Relaxed structures from a DFT study of a free-standing (112) film of 8 cation layers cut from tetragonal (P42/nmc) Hf0.5Zr0.5O2; indexed on a 3.6 × 3.6 × 5.2 Å cell, Hf and Zr in alternate planes, bare

They can include metastable forms, forms that only their symmetry keeps from distorting, and reference structures, such as a clean host or a free molecule. Many lattices were held, and may come from another functional. Learned potentials proposed many of the starting structures, and made any amorphous part.

A film (8 Hf, 32 O and 8 Zr atoms), relaxed in r2SCAN+rVV10:
48
Lattice="5.0625 0 0 0 7.2434 0 0 0 27.1" pbc="T T F"
O 1.273 2.119 7.019
O 4.104 4.993 7.041
O 3.719 2.211 7.186
Zr 2.465 0.516 7.433
Hf 2.543 3.851 7.506
O 1.63 5.836 7.547
O 4.275 0.135 8.334
Hf 5.012 2.071 8.761
Zr 4.979 5.523 8.781
O 1.202 3.746 9.123
O 1.735 0.912 9.217
O 3.713 3.797 9.221
O 4.304 1.488 10.628
O 1.216 5.903 10.616
O 3.742 5.994 10.72
Zr 2.451 4.191 10.923
Hf 2.496 0.393 11.067
O 1.795 2.347 11.512
O 4.328 3.88 11.935
Hf 5.012 5.815 12.419
Zr 5.004 2.067 12.549
O 1.217 0.226 12.751
O 3.748 0.339 12.832
O 1.767 4.746 12.835
O 1.216 2.422 14.265
O 3.747 2.536 14.346
O 4.298 5.258 14.263
Zr 2.472 0.694 14.547
Hf 2.48 4.19 14.678
O 1.794 6.125 15.16
O 4.326 0.415 15.584
Hf 5.025 2.369 16.029
Zr 4.981 5.812 16.174
O 1.209 4.012 16.377
O 1.771 1.274 16.469
O 3.746 4.102 16.482
O 4.263 1.849 17.88
O 1.179 6.211 17.876
O 3.73 6.26 17.975
Hf 2.479 0.692 18.335
Zr 2.444 4.483 18.316
O 1.739 2.629 18.762
O 4.162 4.17 19.548
Hf 0.008 6.156 19.592
Zr 4.994 2.245 19.664
O 1.185 0.552 19.91
O 3.803 0.643 20.081
O 1.573 5.015 20.056
